Relaxed surfaces of Ca2TiVN4 (P4mm)

Miller indices refer to the conventional cell with roughly a = 3.7 Å, c = 7.2 Å. A slab's termination, or an adsorbate's site, needn't be the most stable one. Unless it was free, the lattice is the bulk crystal's, which may come from another functional.

A (001) slab (8 Ca, 16 N, 4 Ti and 4 V atoms), relaxed in r2SCAN with the first 10 atoms held:
32
Lattice="5.3215 0 0 0 5.3215 0 0 0 27.5052" pbc="T T F"
V 2.661 0 10.792
V 0 2.661 10.792
N 2.661 0 12.532
N 0 2.661 12.532
Ca 0 0 12.593
Ca 2.661 2.661 12.593
Ca 2.661 0 14.912
Ca 0 2.661 14.912
N 0 0 14.957
N 2.661 2.661 14.957
Ca 2.661 0 7.467
Ca 0 2.661 7.467
N 0 0 7.583
N 2.661 2.661 7.583
Ti 0 0 9.421
Ti 2.661 2.661 9.421
N 1.33 1.33 10.141
N 3.991 1.33 10.141
N 1.33 3.991 10.141
N 3.991 3.991 10.141
Ti 0 0 16.81
Ti 2.661 2.661 16.81
N 1.33 1.33 17.535
N 3.991 1.33 17.535
N 1.33 3.991 17.535
N 3.991 3.991 17.535
V 2.661 0 18.201
V 0 2.661 18.201
Ca 0 0 19.899
N 2.661 0 19.936
N 0 2.661 19.936
Ca 2.661 2.661 19.899

A (101) slab (16 Ca, 32 N, 8 Ti and 8 V atoms), relaxed in r2SCAN with the first 26 atoms held:
64
Lattice="7.5258 0 0 0 8.3036 0 0 0 27.811" pbc="T T F"
N 0 7.452 11.419
N 3.763 7.452 11.419
V 1.881 8.055 11.725
V 5.644 8.055 11.725
N 0 4.317 11.935
N 3.763 4.317 11.935
N 1.881 1.303 12.514
N 5.644 1.303 12.514
Ti 0 5.974 12.778
Ti 3.763 5.974 12.778
N 1.881 6.599 13.096
N 5.644 6.599 13.096
Ca 1.881 3.424 13.592
Ca 5.644 3.424 13.592
Ca 0 0.505 14.219
Ca 3.763 0.505 14.219
N 0 5.747 14.773
N 3.763 5.747 14.773
V 1.881 6.35 15.08
V 5.644 6.35 15.08
N 0 2.612 15.29
N 3.763 2.612 15.29
N 1.881 7.901 15.868
N 5.644 7.901 15.868
Ti 0 4.268 16.132
Ti 3.763 4.268 16.132
Ca 0 3.784 7.878
Ca 3.763 3.784 7.878
N 0 1.121 8.06
N 3.763 1.121 8.06
V 1.881 1.369 8.451
V 5.644 1.369 8.451
N 0 5.892 8.884
N 3.763 5.892 8.884
N 1.881 2.996 9.169
N 5.644 2.996 9.169
Ti 0 7.623 9.366
Ti 3.763 7.623 9.366
N 1.881 0.029 9.772
N 5.644 0.029 9.772
Ca 1.881 5.151 10.279
Ca 5.644 5.151 10.279
Ca 0 2.179 10.875
Ca 3.763 2.179 10.875
N 1.881 4.868 16.493
N 5.644 4.868 16.493
Ca 1.881 1.783 16.895
Ca 5.644 1.783 16.895
Ca 0 7.073 17.547
Ca 3.763 7.073 17.547
N 0 4.036 18.149
N 3.763 4.036 18.149
V 1.881 4.691 18.536
V 5.644 4.691 18.536
N 0 0.956 18.654
N 3.763 0.956 18.654
N 1.881 6.323 19.009
N 5.644 6.323 19.009
Ti 0 2.71 19.471
Ti 3.763 2.71 19.471
Ca 1.881 0.263 19.872
Ca 5.644 0.263 19.872
N 1.881 2.924 19.967
N 5.644 2.924 19.967

A (201) slab (24 Ca, 48 N, 12 Ti and 12 V atoms, net moment 0.4 μB), relaxed in r2SCAN with the first 40 atoms held:
96
Lattice="7.5258 0 0 -3.7629 15.2747 0 0 0 26.532" pbc="T T F"
N -1.881 11.835 11.142
N 1.881 11.835 11.142
Ca 0 4.257 11.157
Ca 3.763 4.257 11.157
N 0 6.547 11.739
N 3.763 6.547 11.739
Ca -1.881 14.141 11.728
Ca 1.881 14.141 11.728
Ti 0 8.349 12.197
Ti 3.763 8.349 12.197
N 0 1.391 12.37
N 3.763 1.391 12.37
N -1.881 9.029 12.37
N 1.881 9.029 12.37
V 1.881 2.047 12.537
V 5.644 2.047 12.537
N 1.881 3.734 12.965
N 5.644 3.734 12.965
Ca 0 11.43 12.98
Ca 3.763 11.43 12.98
Ca 1.881 6.04 13.552
Ca 5.644 6.04 13.552
N 0 13.721 13.563
N 3.763 13.721 13.563
Ti 0 0.248 14.02
Ti 3.763 0.248 14.02
N 1.881 0.928 14.193
N 5.644 0.928 14.193
N 0 8.565 14.193
N 3.763 8.565 14.193
V -1.881 9.221 14.36
V 1.881 9.221 14.36
Ca 0 3.33 14.804
Ca 3.763 3.33 14.804
N -1.881 10.908 14.789
N 1.881 10.908 14.789
N 0 5.62 15.386
N 3.763 5.62 15.386
Ca -1.881 13.214 15.375
Ca 1.881 13.214 15.375
Ca 0 5.145 7.915
Ca 3.763 5.145 7.915
N 0 7.409 8.482
N 3.763 7.409 8.482
Ti 0 9.207 8.607
Ti 3.763 9.207 8.607
N -1.881 10.047 8.624
N 1.881 10.047 8.624
N 0 2.573 8.672
N 3.763 2.573 8.672
V 1.881 2.898 8.993
V 5.644 2.898 8.993
N 1.881 4.643 9.342
N 5.644 4.643 9.343
Ca 0 12.36 9.554
Ca 3.763 12.36 9.554
Ca 1.881 6.981 9.96
Ca 5.644 6.981 9.961
N 0 14.571 10.207
N 3.763 14.571 10.207
Ti 0 1.102 10.33
Ti 3.763 1.102 10.33
N 0 9.515 10.537
N 3.763 9.515 10.537
N 1.881 1.862 10.564
N 5.644 1.862 10.564
V -1.881 10.154 10.638
V 1.881 10.154 10.638
Ti 0 7.44 15.911
Ti 3.763 7.44 15.911
N 0 0.472 16.027
N 3.763 0.472 16.027
N -1.881 8.111 16.012
N 1.881 8.11 16.011
V 1.881 1.18 16.253
V 5.644 1.179 16.253
N 1.881 2.883 16.386
N 5.644 2.883 16.386
Ca 0 10.521 16.589
Ca 3.763 10.521 16.589
Ca 1.881 5.149 16.928
Ca 5.644 5.149 16.928
N 0 12.855 17.221
N 3.762 12.855 17.221
Ti 0 14.75 17.615
Ti 3.763 14.75 17.615
N 0 7.602 17.94
N 3.763 7.602 17.94
V -1.881 8.365 17.91
V 1.881 8.365 17.911
N -1.881 15.094 18.016
N 1.881 15.098 18.015
N -1.881 10.052 18.087
N 1.881 10.052 18.087
Ca -1.881 12.431 18.601
Ca 1.881 12.43 18.602
